Relaxed structures: R-3m KNdS2(0001) on R-3 SbI3(0001)

6 cells of KNdS2(0001) on 2 of SbI3(0001), with [1-100] along [1-210]; the film is strained by +2.8% and +2.8% in the plane and −2.7% along its normal. The learned potential PET-MAD placed the film on the substrate, for up to three pairs of terminations. DFT then relaxed up to 6 Å on each side of the interface, with the rest of the substrate held and the rest of the film rigid, and the same atoms of each slab alone.

The interface (36 I, 18 K, 18 Nd, 36 S and 12 Sb atoms), relaxed in r2SCAN+rVV10:
120
Lattice="7.4315 0 0 0 12.8717 0 0 0 53.76" pbc="T T F"
I 1.218 2.159 6.526
I 4.981 4.308 6.524
I 1.244 6.409 6.526
I 4.934 8.595 6.526
I 1.265 10.744 6.524
I 4.96 12.845 6.526
Sb 0.005 0.001 8.306
Sb 0.004 4.295 8.267
Sb 3.721 6.437 8.306
Sb 3.72 10.731 8.267
I 2.479 4.321 10.049
I 6.195 10.757 10.049
I 6.226 2.13 10.052
I 6.17 6.42 10.055
I 2.51 8.566 10.052
I 2.454 12.856 10.055
I 4.919 0.023 13.39
I 1.276 2.164 13.39
I 4.952 4.249 13.39
I 1.203 6.458 13.39
I 4.992 8.6 13.39
I 1.237 10.685 13.39
Sb 3.716 2.145 15.133
Sb 0 8.581 15.133
Sb 0 4.291 15.194
Sb 3.716 10.726 15.194
I 6.195 2.187 16.937
I 2.44 4.271 16.937
I 6.228 6.413 16.937
I 2.479 8.623 16.937
I 6.156 10.707 16.937
I 2.512 12.849 16.937
I 4.941 4.301 20.234
I 1.242 2.089 20.257
I 1.269 6.479 20.258
I 4.963 8.573 20.28
I 1.185 10.735 20.293
I 4.98 12.867 20.274
Sb 3.743 2.154 22.012
Sb 3.733 6.423 21.991
Sb 7.405 12.868 22.037
Sb 7.393 8.577 22.077
I 2.479 0.032 23.792
I 6.163 2.162 23.824
I 2.398 4.277 23.753
I 6.184 6.426 23.833
I 2.465 8.548 23.799
I 6.359 10.713 23.936
K 3.664 10.723 26.439
K 3.659 2.153 26.457
K 3.66 6.42 26.454
S 4.912 4.287 28.219
S 4.908 8.579 28.209
S 4.908 12.867 28.209
S 1.258 2.145 28.28
S 1.258 6.429 28.28
S 1.262 10.723 28.272
Nd 6.213 2.141 29.663
Nd 6.213 6.433 29.662
Nd 2.446 8.579 29.748
Nd 6.213 10.723 29.657
Nd 2.445 12.867 29.748
Nd 2.444 4.287 29.755
S 3.735 2.14 31.211
S 7.393 4.287 31.197
S 3.735 6.434 31.211
S 7.394 8.579 31.192
S 3.735 10.723 31.209
S 7.394 12.866 31.192
K 1.23 2.142 33.268
K 4.945 4.287 33.268
K 1.23 6.432 33.268
K 4.945 8.578 33.268
K 1.23 10.723 33.268
K 4.945 12.868 33.268
S 6.184 2.142 35.337
S 2.468 4.287 35.337
S 6.184 6.433 35.337
S 2.468 8.578 35.337
S 6.184 10.723 35.337
S 2.468 12.868 35.337
Nd 3.708 2.141 36.813
Nd 7.423 4.286 36.813
Nd 3.708 6.432 36.813
Nd 7.423 8.577 36.813
Nd 3.708 10.722 36.813
Nd 7.423 12.867 36.813
S 1.23 2.141 38.29
S 4.945 4.286 38.29
S 1.23 6.432 38.29
S 4.945 8.577 38.29
S 1.23 10.722 38.29
S 4.945 12.867 38.29
K 6.184 2.142 40.358
K 2.468 4.287 40.358
K 6.184 6.432 40.358
K 2.468 8.578 40.358
K 6.184 10.723 40.358
K 2.468 12.868 40.358
S 3.674 2.143 42.403
S 0.024 4.287 42.408
S 3.674 6.434 42.403
S 0.024 8.578 42.408
S 3.674 10.724 42.403
S 0.024 12.868 42.408
Nd 4.968 4.286 43.887
Nd 4.968 8.576 43.887
Nd 4.968 12.867 43.887
Nd 1.207 2.138 43.987
Nd 1.207 6.429 43.987
Nd 1.207 10.72 43.987
S 6.156 2.142 45.427
S 6.156 6.433 45.427
S 6.156 10.724 45.427
S 2.511 4.286 45.501
S 2.511 8.576 45.501
S 2.511 12.867 45.501
K 3.741 2.138 47.232
K 3.741 6.428 47.232
K 3.741 10.719 47.232

The strained slab of R-3m KNdS2(0001) alone (18 K, 18 Nd and 36 S atoms), relaxed in r2SCAN+rVV10:
72
Lattice="7.4315 0 0 0 12.8717 0 0 0 34.56" pbc="T T F"
K 3.666 2.142 6.931
K 3.666 6.432 6.931
K 3.666 10.723 6.931
S 4.911 4.287 8.643
S 4.911 8.578 8.643
S 4.911 12.868 8.643
S 1.27 2.142 8.723
S 1.27 6.432 8.723
S 1.27 10.723 8.723
Nd 6.222 2.142 10.118
Nd 6.222 6.432 10.118
Nd 6.222 10.723 10.118
Nd 2.449 4.287 10.214
Nd 2.449 8.577 10.214
Nd 2.449 12.868 10.214
S 7.395 4.287 11.641
S 7.395 8.578 11.641
S 7.395 12.868 11.641
S 3.748 2.142 11.659
S 3.748 6.432 11.659
S 3.748 10.723 11.659
K 1.236 2.141 13.734
K 4.952 4.287 13.734
K 1.236 6.432 13.734
K 4.952 8.577 13.734
K 1.236 10.723 13.734
K 4.952 12.868 13.734
S 6.19 2.142 15.803
S 2.475 4.287 15.803
S 6.19 6.432 15.803
S 2.475 8.578 15.803
S 6.19 10.723 15.803
S 2.475 12.868 15.803
Nd 3.714 2.141 17.279
Nd 7.43 4.286 17.279
Nd 3.714 6.431 17.279
Nd 7.43 8.577 17.279
Nd 3.714 10.722 17.279
Nd 7.43 12.867 17.279
S 1.236 2.141 18.756
S 4.952 4.286 18.756
S 1.236 6.431 18.756
S 4.952 8.577 18.756
S 1.236 10.722 18.756
S 4.952 12.867 18.756
K 6.19 2.141 20.824
K 2.474 4.287 20.824
K 6.19 6.432 20.824
K 2.474 8.577 20.824
K 6.19 10.723 20.824
K 2.474 12.868 20.824
S 3.681 2.143 22.869
S 0.03 4.287 22.874
S 3.681 6.433 22.869
S 0.03 8.578 22.874
S 3.681 10.724 22.869
S 0.03 12.868 22.874
Nd 4.974 4.285 24.353
Nd 4.974 8.576 24.353
Nd 4.974 12.866 24.353
Nd 1.214 2.138 24.453
Nd 1.214 6.429 24.453
Nd 1.214 10.719 24.453
S 6.163 2.142 25.893
S 6.163 6.433 25.893
S 6.163 10.723 25.893
S 2.517 4.286 25.967
S 2.517 8.576 25.967
S 2.517 12.867 25.967
K 3.748 2.137 27.698
K 3.748 6.428 27.698
K 3.748 10.719 27.698
